Relaxed surfaces of Zr5B8PbCd4 (R3m)

Miller indices refer to the conventional cell with roughly a = 3.2 Å, c = 87.9 Å. A slab's termination, or an adsorbate's site, needn't be the most stable one. Unless it was free, the lattice is the bulk crystal's, which may come from another functional.

A (0001) slab (8 B, 4 Cd, 1 Pb and 5 Zr atoms), relaxed in r2SCAN with the first 14 atoms held:
18
Lattice="3.2019 0 0 -1.601 2.7729 0 0 0 41.2753" pbc="T T F"
Cd 0 0 12.275
Cd 0 1.849 14.675
Zr 0 0 17.183
B 1.601 0.924 18.875
B 0 1.849 18.882
Zr 0 0 20.649
B 1.601 0.924 22.417
B 0 1.849 22.417
Zr 0 0 24.186
B 1.601 0.924 25.953
B 0 1.849 25.952
Zr 0 0 27.719
B 1.601 0.924 29.493
B 0 1.849 29.485
Cd 0 0 7.304
Cd 0 1.849 9.846
Zr 0 0 31.18
Pb 0 1.849 33.923

A (1 0 -1 13) slab (40 B, 20 Cd, 5 Pb and 25 Zr atoms), relaxed in r2SCAN with the first 46 atoms held:
90
Lattice="3.2019 0 0 -1.601 31.582 0 0 0 30.1861" pbc="T T F"
Cd 1.601 7.907 11.932
Cd 0 10.478 11.873
B 1.601 26.645 12.219
B 0 19.045 12.347
Pb 1.601 31.308 12.299
Zr 0 28.564 12.428
Zr 1.601 21.033 12.529
Zr 0 13.501 12.629
B 0 23.018 12.711
B 1.601 15.424 12.837
B 1.601 23.371 13.566
Cd 1.601 3.492 13.748
Cd 0 6.042 13.699
B 0 15.769 13.695
Zr 0 25.356 13.749
Zr 1.601 17.762 13.874
B 1.601 27.34 13.932
B 0 19.749 14.056
Cd 1.601 11.534 14.438
Cd 0 8.962 14.496
B 0 27.7 14.783
Pb 1.601 0.781 14.864
B 1.601 20.1 14.911
Zr 1.601 29.619 14.993
Zr 0 22.088 15.093
Zr 1.601 14.556 15.193
B 1.601 24.073 15.276
B 0 16.479 15.402
B 0 24.426 16.13
Cd 0 4.547 16.313
Cd 1.601 7.097 16.263
B 1.601 16.824 16.259
Zr 1.601 26.411 16.313
Zr 0 18.817 16.439
B 0 28.395 16.496
B 1.601 20.804 16.621
Cd 0 12.589 17.002
Cd 1.601 10.017 17.061
B 1.601 28.755 17.348
Pb 0 1.836 17.428
B 0 21.155 17.476
Zr 0 30.674 17.557
Zr 1.601 23.143 17.657
Zr 0 15.611 17.758
B 0 25.128 17.84
B 1.601 17.534 17.966
Zr 0 11.814 7.32
B 1.601 13.398 7.852
B 0 13.785 8.579
Cd 1.601 9.562 8.788
Zr 1.601 15.768 8.774
B 0 17.587 9.092
Cd 0 7.144 9.414
B 1.601 18.016 9.769
Zr 0 20.024 9.974
Zr 1.601 12.464 10.055
B 0 14.422 10.272
B 1.601 21.866 10.275
Cd 1.601 4.934 10.716
B 0 22.314 10.951
B 1.601 14.755 11.118
Zr 1.601 24.325 11.211
Cd 0 2.52 11.372
Zr 0 16.724 11.371
B 1.601 18.718 11.49
B 0 26.222 11.506
Cd 0 8.05 18.687
B 0 17.981 18.674
B 1.601 25.462 18.698
Zr 0 27.458 18.82
Zr 1.601 19.852 18.981
B 1.601 29.43 19.078
Cd 1.601 5.594 19.21
B 0 21.865 19.236
Cd 1.601 13.48 19.458
B 1.601 22.316 19.912
B 0 29.78 19.922
Cd 0 10.926 19.964
Zr 0 0.147 20.132
Zr 0 24.158 20.216
Pb 1.601 2.909 20.423
B 1.601 26.17 20.42
B 0 26.606 21.094
Cd 1.601 8.617 21.27
Zr 1.601 28.427 21.419
B 0 30.41 21.634
Cd 0 6.261 22.158
B 1.601 30.831 22.333
Zr 1.601 0.852 22.918
Pb 0 3.556 23.404

A (1 0 -1 16) slab (40 B, 20 Cd, 5 Pb and 25 Zr atoms), relaxed in r2SCAN with the first 40 atoms held:
90
Lattice="3.2019 0 0 0 32.7376 0 0 0 28.9799" pbc="T T F"
Cd 1.601 7.864 12.141
B 0 21.974 12.249
Zr 1.601 23.97 12.274
B 0 25.964 12.301
Cd 0 5.326 12.39
Cd 0 13.397 12.448
Cd 1.601 10.838 12.707
Zr 0 16.469 12.964
B 1.601 18.403 13.021
B 1.601 26.382 13.125
Zr 0 28.375 13.152
B 1.601 30.368 13.179
Pb 0 2.71 13.715
B 0 18.814 13.849
Zr 1.601 20.815 13.872
B 0 22.81 13.898
B 0 30.793 14
Zr 1.601 32.723 14.058
Cd 0 9.117 14.615
B 1.601 23.227 14.723
Zr 0 25.223 14.748
B 1.601 27.216 14.775
Cd 1.601 6.578 14.864
Cd 1.601 14.65 14.922
Cd 0 12.091 15.181
Zr 1.601 17.722 15.438
B 0 19.655 15.495
B 0 27.635 15.599
Zr 1.601 29.628 15.626
B 0 31.621 15.653
Pb 1.601 3.963 16.189
B 1.601 20.067 16.323
Zr 0 22.068 16.346
B 1.601 24.063 16.372
Zr 0 1.238 16.532
B 1.601 32.046 16.474
Cd 1.601 10.37 17.089
B 0 24.48 17.196
Zr 1.601 26.475 17.222
B 0 28.469 17.249
Cd 0 11.098 7.332
Zr 0 14.237 7.846
Cd 1.601 8.579 7.912
B 1.601 15.906 8.227
B 0 16.362 8.906
Zr 1.601 18.385 8.937
B 0 20.233 9.111
Cd 0 6.479 9.418
B 1.601 20.719 9.749
Cd 1.601 12.269 9.792
Zr 0 22.738 9.805
B 1.601 24.596 9.96
Cd 1.601 4.007 10.147
Cd 0 9.685 10.331
Zr 1.601 15.232 10.51
B 0 17.185 10.537
B 0 25.098 10.596
Zr 1.601 27.096 10.692
Pb 1.601 1.151 10.777
B 0 28.989 10.824
B 1.601 17.591 11.356
B 1.601 21.57 11.419
B 1.601 29.481 11.445
Zr 0 19.573 11.454
Zr 0 31.356 11.568
Cd 0 15.849 17.389
Cd 0 7.886 17.597
Zr 0 19.071 17.874
Cd 1.601 13.36 18.036
Zr 0 30.873 18.043
B 1.601 0.123 18.143
B 1.601 20.94 18.055
B 1.601 28.874 18.077
B 0 21.419 18.676
Zr 1.601 23.339 18.803
B 0 25.34 18.897
B 0 0.543 18.957
Zr 1.601 2.504 19.002
Pb 0 5.307 19.069
B 1.601 25.842 19.536
Cd 0 11.174 19.58
Zr 0 27.701 19.693
B 1.601 29.722 19.741
B 0 30.213 20.378
Cd 1.601 8.844 20.538
B 0 1.318 20.618
Zr 1.601 32.059 20.556
B 1.601 1.802 21.276
Zr 0 3.46 21.708
Pb 1.601 6.214 21.949

A (0 1 -1 17) slab (40 B, 20 Cd, 5 Pb and 25 Zr atoms), relaxed in r2SCAN with the first 36 atoms held:
90
Lattice="3.2019 0 0 1.601 33.1654 0 0 0 28.4189" pbc="T T F"
B 1.601 11.464 11.887
Zr 3.202 13.46 11.91
B 1.601 15.454 11.934
Pb 1.601 24.094 12.384
B 3.202 7.037 12.653
Zr 1.601 9.031 12.677
B 3.202 11.026 12.7
B 3.202 19.002 12.793
Zr 1.601 20.941 12.787
Cd 1.601 2.018 13.102
Cd 1.601 29.645 13.271
Zr 3.202 4.665 13.476
B 1.601 6.593 13.464
B 1.601 14.577 13.561
Zr 3.202 16.572 13.585
B 1.601 18.572 13.611
Cd 3.202 32.194 13.593
Cd 1.601 26.676 13.773
B 3.202 10.151 14.329
Zr 1.601 12.146 14.352
B 3.202 14.14 14.376
Pb 3.202 22.78 14.826
B 1.601 5.723 15.095
Zr 3.202 7.718 15.119
B 1.601 9.712 15.142
B 1.601 17.688 15.235
Zr 3.202 19.627 15.229
Cd 3.202 0.704 15.544
Cd 3.202 28.331 15.713
Zr 1.601 3.351 15.918
B 3.202 5.279 15.906
B 3.202 13.264 16.003
Zr 1.601 15.258 16.027
Cd 1.601 30.88 16.035
B 3.202 17.258 16.053
Cd 3.202 25.362 16.215
Pb 1.601 26.399 6.806
Zr 1.601 23.281 7.639
B 3.202 21.608 8.031
Zr 3.202 19.128 8.714
B 1.601 21.144 8.701
B 1.601 17.273 8.842
Cd 1.601 28.725 8.774
Zr 1.601 14.748 9.47
B 3.202 16.77 9.468
Pb 3.202 25.393 9.534
B 3.202 12.886 9.584
Zr 3.202 10.36 10.249
B 1.601 12.367 10.209
B 1.601 8.439 10.34
B 1.601 20.305 10.33
Zr 3.202 22.288 10.327
Cd 3.202 30.924 10.452
Cd 3.202 3.284 10.683
Cd 3.202 0.28 11.021
Zr 1.601 6.071 11.036
B 3.202 7.952 10.963
B 3.202 15.881 11.115
B 3.202 19.876 11.14
Zr 1.601 17.882 11.194
Cd 3.202 27.874 11.347
Zr 3.202 10.837 16.738
B 1.601 8.864 16.785
B 1.601 12.827 16.819
B 3.202 4.445 17.549
Zr 1.601 6.426 17.505
B 3.202 8.422 17.586
Zr 1.601 18.166 17.674
B 3.202 16.311 17.772
Pb 1.601 21.171 17.751
Cd 1.601 27.14 18.048
Cd 3.202 32.594 18.108
Zr 3.202 2.068 18.331
B 1.601 4.009 18.352
B 1.601 15.809 18.378
B 1.601 11.912 18.469
Zr 3.202 13.906 18.453
Cd 3.202 29.673 18.593
Cd 1.601 23.979 18.696
B 3.202 11.4 19.084
B 3.202 7.526 19.235
Zr 1.601 9.55 19.219
B 1.601 7.022 19.862
B 1.601 3.151 19.97
Zr 3.202 5.169 19.988
Cd 3.202 25.848 20.419
B 3.202 2.633 20.62
Cd 1.601 31.394 20.715
Zr 1.601 0.956 20.933
Cd 1.601 28.37 21.008

A (10-14) slab (32 B, 16 Cd, 4 Pb and 20 Zr atoms), relaxed in r2SCAN with the first 29 atoms held:
72
Lattice="3.2019 0 0 0 29.4398 0 0 0 27.1348" pbc="T T F"
Cd 1.601 14.666 11.382
Zr 1.601 29.093 11.419
B 0 5.026 11.67
Zr 1.601 25.584 11.863
B 0 1.522 12.114
Zr 1.601 22.145 12.298
B 1.601 5.151 12.586
B 0 27.454 12.558
Cd 1.601 17.276 12.915
B 1.601 1.639 13.031
B 0 23.947 13.002
Zr 0 6.949 13.29
Cd 1.601 12.539 13.514
Cd 0 19.773 13.53
B 1.601 27.57 13.475
Zr 0 3.507 13.726
Pb 1.601 9.631 13.883
B 1.601 24.056 13.92
Cd 0 15.014 14.133
Zr 0 0.001 14.17
B 1.601 5.375 14.421
Zr 0 25.933 14.614
B 1.601 1.87 14.865
Zr 0 22.493 15.049
B 0 5.499 15.337
B 1.601 27.803 15.309
Cd 0 17.624 15.666
B 0 1.987 15.782
B 1.601 24.295 15.753
B 0 23.359 7.872
B 1.601 23.416 8.378
Zr 0 28.813 8.759
Zr 0 25.294 9.145
B 1.601 4.77 9.303
B 1.601 1.027 9.448
Zr 0 21.833 9.552
B 0 4.833 9.794
B 1.601 27.15 9.841
B 0 1.251 10.24
Cd 0 16.951 10.274
B 1.601 23.618 10.253
Zr 1.601 6.662 10.588
Pb 0 9.304 10.739
Cd 1.601 19.418 10.651
B 0 27.264 10.719
Zr 1.601 3.099 10.943
Cd 0 12.211 10.916
B 0 23.733 11.155
Zr 1.601 7.287 16.093
Cd 1.601 20.077 16.196
B 0 27.919 16.223
Zr 1.601 3.87 16.414
B 0 24.391 16.628
Cd 0 12.863 16.684
Cd 1.601 15.345 16.72
Zr 1.601 0.398 16.946
Pb 0 9.936 16.993
B 0 5.671 17.175
Zr 1.601 26.229 17.301
B 0 2.253 17.637
Zr 1.601 22.842 17.739
B 1.601 5.77 18.051
B 0 28.118 18.111
B 1.601 2.471 18.409
B 1.601 28.177 18.606
Cd 1.601 17.858 18.679
Zr 0 7.433 18.912
Cd 0 20.436 18.864
Zr 0 4.126 19.127
Cd 0 15.351 19.394
Cd 1.601 12.86 19.612
Pb 1.601 9.906 20.018

A (0 1 -1 14) slab (40 B, 20 Cd, 5 Pb and 25 Zr atoms), relaxed in r2SCAN with the first 31 atoms held:
90
Lattice="3.2019 0 0 0 31.9451 0 0 0 27.5472" pbc="T T F"
B 0 0.119 11.596
Cd 0 19.506 12.098
B 0 24.095 12.109
Pb 1.601 8.394 12.23
Zr 1.601 22.173 12.269
B 1.601 31.69 12.441
Zr 0 29.7 12.57
Cd 1.601 13.997 12.69
B 1.601 27.708 12.699
Cd 0 16.563 12.816
Zr 1.601 5.281 12.872
B 0 3.348 13.027
Cd 1.601 11.074 13.417
B 0 27.333 13.544
Zr 1.601 25.343 13.673
B 0 23.352 13.802
B 1.601 2.982 13.875
Zr 0 0.985 14.002
B 1.601 30.94 14.131
Cd 1.601 18.383 14.633
B 1.601 22.972 14.645
Pb 0 7.271 14.765
Zr 0 21.05 14.804
B 0 30.567 14.977
Zr 1.601 28.576 15.106
Cd 0 12.874 15.225
B 0 26.585 15.235
Zr 0 4.157 15.407
Cd 1.601 15.44 15.351
B 1.601 2.225 15.562
Cd 0 9.951 15.952
Cd 1.601 16.04 7.527
Zr 1.601 7.163 7.597
Zr 0 31.821 7.602
B 1.601 30.03 7.799
Cd 0 18.587 7.921
B 0 5.531 8.087
Cd 1.601 13.137 8.286
B 0 29.576 8.455
Zr 1.601 27.588 8.641
B 1.601 5.14 8.808
B 0 25.701 8.888
Zr 0 3.194 8.971
Pb 0 9.489 8.976
B 1.601 1.191 9.09
Cd 1.601 20.677 9.417
B 1.601 25.259 9.535
Zr 0 23.392 9.748
B 0 0.83 9.9
Cd 0 15.055 10.128
Zr 1.601 30.816 10.097
B 0 28.805 10.167
Zr 0 6.423 10.323
Cd 1.601 17.632 10.403
B 1.601 4.462 10.496
Cd 0 11.971 10.777
B 1.601 28.436 11.004
Zr 0 26.477 11.194
B 0 4.086 11.319
B 1.601 24.487 11.281
Zr 1.601 2.091 11.469
Zr 0 24.215 16.139
B 1.601 26.197 16.06
B 1.601 22.242 16.343
B 0 1.86 16.398
Zr 1.601 31.789 16.469
B 0 29.82 16.678
Cd 0 17.272 17.193
B 0 21.876 17.178
Zr 1.601 19.925 17.33
B 1.601 29.45 17.517
Pb 1.601 5.99 17.671
Zr 0 27.402 17.652
B 1.601 25.408 17.758
Cd 1.601 11.844 17.854
Zr 1.601 2.925 17.999
B 0 1.065 18.102
Cd 1.601 8.89 18.316
Cd 0 14.302 18.316
B 0 24.982 18.446
B 1.601 0.63 18.75
Zr 1.601 23.157 18.714
B 0 21.158 18.852
Zr 0 30.775 19.032
B 1.601 28.709 19.28
B 1.601 20.719 19.554
Cd 1.601 16.482 19.721
B 0 28.515 19.732
Zr 0 19.113 20.056
Pb 0 4.609 20.307

A (10-17) slab (32 B, 16 Cd, 4 Pb and 20 Zr atoms), relaxed in r2SCAN with the first 32 atoms held:
72
Lattice="3.2019 0 0 -1.601 29.9148 0 0 0 28.0226" pbc="T T F"
Zr 0 24.664 11.63
Cd 1.601 11.226 11.767
Zr 0 5.639 12.058
B 1.601 26.59 12.15
Cd 0 13.747 12.155
B 1.601 0.327 12.288
Pb 1.601 8.364 12.401
Zr 0 21.279 12.38
Zr 0 2.252 12.808
B 1.601 23.138 12.915
B 0 26.789 13.052
B 1.601 4.175 13.329
Cd 0 16.487 13.441
Zr 1.601 28.716 13.572
Cd 1.601 19.031 13.825
B 0 23.331 13.819
B 1.601 0.726 14.093
B 0 4.383 14.229
Zr 1.601 25.264 14.337
Cd 0 11.826 14.474
Zr 1.601 6.239 14.765
Cd 1.601 14.347 14.862
B 0 27.19 14.857
B 0 0.927 14.995
Pb 0 8.964 15.108
Zr 1.601 21.879 15.087
Zr 1.601 2.851 15.515
B 0 23.738 15.622
B 1.601 27.389 15.76
B 0 4.775 16.036
Cd 1.601 17.087 16.149
Zr 0 29.316 16.28
B 1.601 22.102 7.862
Zr 1.601 27.638 8.278
B 0 22.202 8.36
B 0 29.346 8.823
Zr 1.601 24.146 8.957
B 0 26.061 9.487
B 1.601 29.667 9.552
Zr 1.601 20.726 9.67
Zr 1.601 1.662 10.139
B 0 22.567 10.207
B 1.601 26.247 10.35
B 0 3.501 10.726
Cd 1.601 15.926 10.848
Zr 0 28.126 10.932
Cd 0 18.417 10.983
B 1.601 22.76 11.097
B 0 0.153 11.39
B 1.601 3.818 11.44
Cd 0 19.576 16.431
B 1.601 23.908 16.485
B 0 1.34 16.831
B 1.601 4.964 16.946
Zr 0 25.802 16.987
Cd 0 14.89 17.394
Zr 0 6.853 17.462
B 1.601 1.628 17.594
Cd 1.601 12.404 17.622
B 1.601 27.747 17.623
Zr 0 22.463 17.731
B 0 27.862 18.112
Zr 0 3.384 18.195
Pb 1.601 9.522 18.301
B 1.601 5.316 18.737
Cd 1.601 20.145 19.046
Cd 0 17.557 19.122
B 0 5.614 19.495
Cd 1.601 15.098 20.05
Zr 1.601 7.082 20.351
Cd 0 12.623 20.54
Pb 0 9.705 21.264

A (10-11) slab (32 B, 16 Cd, 4 Pb and 20 Zr atoms), relaxed in r2SCAN with the first 29 atoms held:
72
Lattice="3.2019 0 0 -1.601 29.2214 0 0 0 27.2337" pbc="T T F"
B 1.601 27.513 11.419
B 1.601 23.973 11.531
Zr 1.601 7.089 12.065
Zr 1.601 3.621 12.175
Zr 1.601 0.089 12.287
Zr 0 25.776 12.399
Zr 0 22.31 12.508
Cd 0 17.405 12.664
Cd 0 12.633 12.815
Pb 0 9.703 12.907
B 0 5.415 13.043
B 0 1.884 13.155
B 1.601 27.572 13.267
B 1.601 24.038 13.379
Cd 1.601 19.833 13.512
Cd 1.601 15.038 13.663
B 1.601 5.452 13.967
B 1.601 1.914 14.079
B 0 27.601 14.191
B 0 24.06 14.303
Zr 0 7.176 14.837
Zr 0 3.709 14.947
Zr 0 0.177 15.058
Zr 1.601 25.863 15.17
Zr 1.601 22.398 15.28
Cd 1.601 17.493 15.435
Cd 1.601 12.721 15.586
Pb 1.601 9.79 15.679
B 1.601 5.503 15.815
B 0 5.285 7.885
B 0 1.657 7.983
B 1.601 23.896 8.224
B 1.601 5.338 8.384
B 1.601 1.653 8.492
B 0 23.914 8.73
Zr 0 7.061 9.339
Zr 0 3.518 9.412
Zr 1.601 29.179 9.58
Pb 1.601 9.658 9.662
Zr 1.601 25.701 9.686
Zr 1.601 22.229 9.759
Cd 1.601 17.336 10.014
Cd 1.601 12.494 10.206
B 1.601 5.358 10.277
B 1.601 1.767 10.391
Cd 0 14.921 10.515
B 0 27.48 10.549
Cd 0 19.737 10.643
B 0 23.953 10.62
B 0 5.375 11.187
B 0 1.801 11.299
B 1.601 1.997 15.925
B 0 27.664 16.048
B 0 24.119 16.141
Cd 0 19.889 16.207
Cd 0 15.126 16.315
B 0 5.519 16.695
B 0 2.037 16.816
B 1.601 24.15 17.028
B 1.601 27.7 16.959
Zr 1.601 3.813 17.617
Zr 1.601 7.17 17.627
Zr 1.601 0.284 17.78
Zr 0 25.945 17.884
Zr 0 22.511 17.996
Cd 0 17.507 18.475
Cd 0 12.557 18.624
Pb 0 9.6 18.762
B 1.601 27.759 18.84
Cd 1.601 20.024 18.899
Cd 1.601 15.005 18.968
B 0 27.776 19.343

A (1 0 -1 10) slab (32 B, 16 Cd, 4 Pb and 20 Zr atoms), relaxed in r2SCAN with the first 30 atoms held:
72
Lattice="3.2019 0 0 0 30.6345 0 0 0 25.3892" pbc="T T F"
B 0 1.149 10.655
Zr 0 18.939 10.842
B 0 24.487 11.025
Cd 1.601 8.871 11.12
B 1.601 20.838 11.211
Cd 0 11.416 11.284
Zr 1.601 26.452 11.373
B 1.601 1.436 11.534
B 0 28.415 11.721
Zr 0 3.331 11.903
Pb 1.601 6.076 12.004
B 0 21.11 12.094
Cd 0 14.26 12.323
Zr 1.601 23.081 12.44
Cd 1.601 16.827 12.48
B 1.601 28.695 12.602
B 0 25.045 12.787
Zr 0 0.023 12.95
B 1.601 1.986 13.299
Zr 1.601 19.775 13.486
B 1.601 25.324 13.669
Cd 0 9.707 13.763
Cd 1.601 12.253 13.927
B 0 21.674 13.854
Zr 0 27.289 14.016
B 0 2.273 14.177
B 1.601 29.252 14.365
Zr 1.601 4.168 14.547
Pb 0 6.913 14.648
B 1.601 21.947 14.738
B 0 23.574 7.848
Zr 0 29.051 7.775
Zr 1.601 18.356 8.134
B 1.601 0.19 8.159
B 1.601 23.708 8.327
Cd 1.601 10.643 8.484
Cd 0 8.038 8.672
B 0 19.948 8.693
B 0 0.562 8.844
Zr 0 25.716 8.776
Pb 0 5.071 8.914
B 1.601 27.634 9.121
Zr 1.601 2.401 9.249
Cd 1.601 13.447 9.546
B 1.601 20.287 9.457
Cd 0 16.018 9.567
Zr 0 22.234 9.788
B 0 27.909 9.97
B 1.601 24.229 10.143
Zr 1.601 29.814 10.375
Cd 1.601 14.987 15.048
Cd 0 17.586 14.968
Zr 0 23.926 15.012
B 0 29.517 15.246
B 1.601 25.833 15.418
Zr 1.601 0.887 15.612
B 0 2.844 15.952
Zr 0 20.692 16.191
B 0 26.105 16.265
B 1.601 22.553 16.535
Zr 1.601 28.033 16.611
B 1.601 3.204 16.701
Cd 1.601 10.399 16.681
Cd 0 12.896 16.722
B 0 30.036 17.065
B 0 22.932 17.227
Zr 0 4.849 17.26
B 1.601 30.178 17.543
Pb 1.601 7.573 17.636
Cd 0 15.805 17.613
Cd 1.601 18.39 17.561
Zr 1.601 24.693 17.613

A (1 0 -1 13) slab (40 B, 20 Cd, 5 Pb and 25 Zr atoms), relaxed in r2SCAN with the first 30 atoms held:
90
Lattice="3.2019 0 0 -1.601 31.582 0 0 0 27.7395" pbc="T T F"
Cd 0 11.072 11.849
Cd 1.601 13.644 11.791
B 0 29.81 12.136
Pb 1.601 2.891 12.217
Zr 0 0.147 12.346
B 1.601 22.21 12.264
Zr 0 24.198 12.446
Zr 1.601 16.666 12.546
B 1.601 26.183 12.629
B 0 18.589 12.755
B 0 26.536 13.483
Cd 1.601 9.207 13.616
B 1.601 18.935 13.612
Cd 0 6.657 13.666
Zr 1.601 28.521 13.666
Zr 0 20.927 13.792
B 0 30.505 13.849
B 1.601 22.914 13.974
Cd 1.601 12.127 14.414
Cd 0 14.699 14.355
B 1.601 30.865 14.701
Pb 0 3.946 14.781
B 0 23.265 14.829
Zr 1.601 1.202 14.91
Zr 1.601 25.253 15.011
Zr 0 17.721 15.111
B 0 27.238 15.193
B 1.601 19.644 15.319
B 1.601 27.591 16.048
B 0 19.99 16.176
B 1.601 24.305 7.822
B 0 16.704 7.942
B 0 24.484 8.273
Cd 1.601 7.099 8.362
B 1.601 16.904 8.404
Zr 1.601 26.551 8.58
Zr 0 18.951 8.692
Cd 0 4.575 8.849
B 0 28.362 8.903
Cd 1.601 10.014 8.996
B 1.601 20.754 9.03
Cd 0 12.572 9.143
Pb 0 1.647 9.2
B 1.601 28.771 9.564
B 0 21.147 9.721
Zr 0 30.626 9.796
Zr 0 15.619 9.942
Zr 1.601 23.118 9.873
B 0 25.163 10.053
B 1.601 17.569 10.18
B 1.601 25.502 10.905
Cd 0 8.243 10.962
B 0 17.891 11.036
Zr 0 27.463 11.163
Cd 1.601 5.694 11.256
Zr 1.601 19.868 11.294
B 1.601 29.463 11.305
B 0 21.861 11.432
Zr 0 29.57 16.23
Cd 0 10.199 16.27
Zr 1.601 21.989 16.345
Cd 1.601 7.723 16.415
B 1.601 31.559 16.437
B 0 23.961 16.544
Cd 1.601 15.693 16.85
Cd 0 13.076 17.076
B 1.601 0.35 17.269
B 1.601 24.322 17.377
Zr 0 2.285 17.478
Zr 0 26.318 17.519
Pb 1.601 5.077 17.703
Zr 1.601 18.818 17.744
B 1.601 28.273 17.764
B 0 20.747 17.864
B 0 28.617 18.58
B 1.601 21.101 18.692
Zr 1.601 30.629 18.764
Zr 0 23.096 18.883
B 1.601 0.989 19.012
Cd 1.601 11.171 19.039
B 1.601 25.041 19.125
Cd 0 8.648 19.383
Cd 0 16.719 19.45
Cd 1.601 14.136 19.589
B 0 1.408 19.708
B 0 25.47 19.794
Zr 1.601 27.276 20.035
Zr 0 19.849 20.092
Zr 1.601 3.083 20.216
Pb 0 5.852 20.573

A (1 0 -1 10) slab (32 B, 16 Cd, 4 Pb and 20 Zr atoms), relaxed in r2SCAN with the first 37 atoms held:
72
Lattice="3.2019 0 0 0 30.6345 0 0 0 29.0122" pbc="T T F"
Zr 0 0.023 11.883
B 1.601 1.986 12.232
Zr 1.601 19.775 12.419
B 1.601 25.324 12.602
Cd 0 9.707 12.697
B 0 21.674 12.787
Cd 1.601 12.253 12.86
Zr 0 27.289 12.95
B 0 2.273 13.111
B 1.601 29.252 13.298
Zr 1.601 4.168 13.48
Pb 0 6.913 13.581
B 1.601 21.947 13.671
Cd 1.601 15.096 13.9
Zr 0 23.917 14.017
Cd 0 17.663 14.057
B 0 29.532 14.179
B 1.601 25.882 14.364
Zr 1.601 0.86 14.527
B 0 2.822 14.876
Zr 0 20.612 15.063
B 0 26.16 15.246
Cd 1.601 10.544 15.34
B 1.601 22.511 15.431
Cd 0 13.09 15.504
Zr 1.601 28.126 15.593
B 1.601 3.109 15.754
B 0 30.089 15.941
Zr 0 5.005 16.124
Pb 1.601 7.749 16.225
B 0 22.783 16.314
Cd 0 15.933 16.543
Cd 1.601 18.5 16.701
Zr 1.601 24.754 16.66
B 1.601 30.369 16.822
B 0 26.719 17.008
Zr 0 1.697 17.171
B 0 20.219 7.861
B 1.601 20.368 8.332
Zr 0 22.4 8.766
B 1.601 24.186 9.254
Zr 0 18.998 9.78
B 0 24.532 9.955
B 1.601 20.899 10.146
Zr 1.601 26.498 10.319
B 0 28.297 10.776
B 0 21.155 11.021
Cd 1.601 16.795 11.26
Cd 0 14.306 11.363
Zr 1.601 23.091 11.435
B 1.601 28.696 11.482
B 0 25.073 11.726
B 1.601 3.641 17.551
Zr 1.601 21.472 17.669
B 1.601 27.094 17.753
Cd 1.601 13.862 17.991
Zr 0 28.921 18.218
B 0 3.923 18.422
Cd 0 11.391 18.388
B 1.601 0.265 18.63
Zr 1.601 5.846 18.769
Cd 0 19.281 19.226
B 0 0.648 19.346
Pb 0 8.583 19.347
Cd 1.601 16.68 19.488
Zr 1.601 2.451 19.807
B 0 4.422 20.178
Cd 0 14.302 20.62
B 1.601 4.791 20.907
Cd 1.601 11.87 21.288
Zr 0 6.335 21.619
Pb 1.601 9.031 22.28

A (01-12) slab (32 B, 16 Cd, 4 Pb and 20 Zr atoms), relaxed in r2SCAN with the first 30 atoms held:
72
Lattice="3.2019 0 0 0 29.2652 0 0 0 28.1246" pbc="T T F"
Zr 1.601 25.211 11.777
Cd 0 14.403 12.019
Zr 1.601 28.741 12.001
Zr 1.601 3.002 12.224
Cd 0 19.19 12.322
Zr 1.601 6.465 12.443
B 0 23.389 12.588
B 0 26.918 12.812
B 0 1.18 13.035
B 0 4.706 13.258
Pb 0 8.988 13.529
B 1.601 23.324 13.51
Cd 0 11.913 13.714
B 1.601 26.859 13.734
B 1.601 1.123 13.957
Cd 0 16.678 14.016
B 1.601 4.656 14.181
Zr 0 21.576 14.326
Zr 0 25.036 14.545
Cd 1.601 14.228 14.787
Zr 0 28.566 14.768
Zr 0 2.827 14.991
Cd 1.601 19.015 15.09
Zr 0 6.29 15.211
B 1.601 23.214 15.356
B 1.601 26.743 15.579
B 1.601 1.005 15.802
B 1.601 4.531 16.025
Pb 1.601 8.812 16.296
B 0 23.149 16.278
B 0 1.412 7.863
B 0 5.055 8.108
B 1.601 1.357 8.358
B 1.601 5.06 8.611
Zr 0 28.755 9.287
Zr 0 3.153 9.46
Zr 0 6.69 9.716
B 1.601 23.474 10.207
B 1.601 27.176 10.175
B 1.601 1.298 10.257
Pb 1.601 9.26 10.289
B 1.601 4.911 10.494
B 0 23.458 10.708
B 0 27.027 10.97
Cd 1.601 12.067 11.092
B 0 1.253 11.171
B 0 4.842 11.404
Cd 1.601 16.868 11.369
Zr 1.601 21.692 11.613
B 0 26.696 16.477
B 0 0.96 16.695
Cd 1.601 11.709 16.821
B 0 4.458 16.91
Cd 1.601 16.542 16.877
Zr 1.601 21.435 17.162
Zr 1.601 24.862 17.251
Cd 0 14.114 17.428
Zr 1.601 28.351 17.509
Zr 1.601 2.657 17.652
Cd 0 18.866 17.807
Zr 1.601 6.022 17.984
B 0 23.109 18.127
B 0 26.6 18.368
B 1.601 23.071 19.017
B 1.601 26.422 19.134
Pb 0 8.306 19.392
Cd 0 11.266 19.665
Cd 0 16.28 19.861
Zr 0 21.395 19.892
Zr 0 24.789 19.959
Cd 1.601 13.716 20.099
Cd 1.601 18.796 20.477
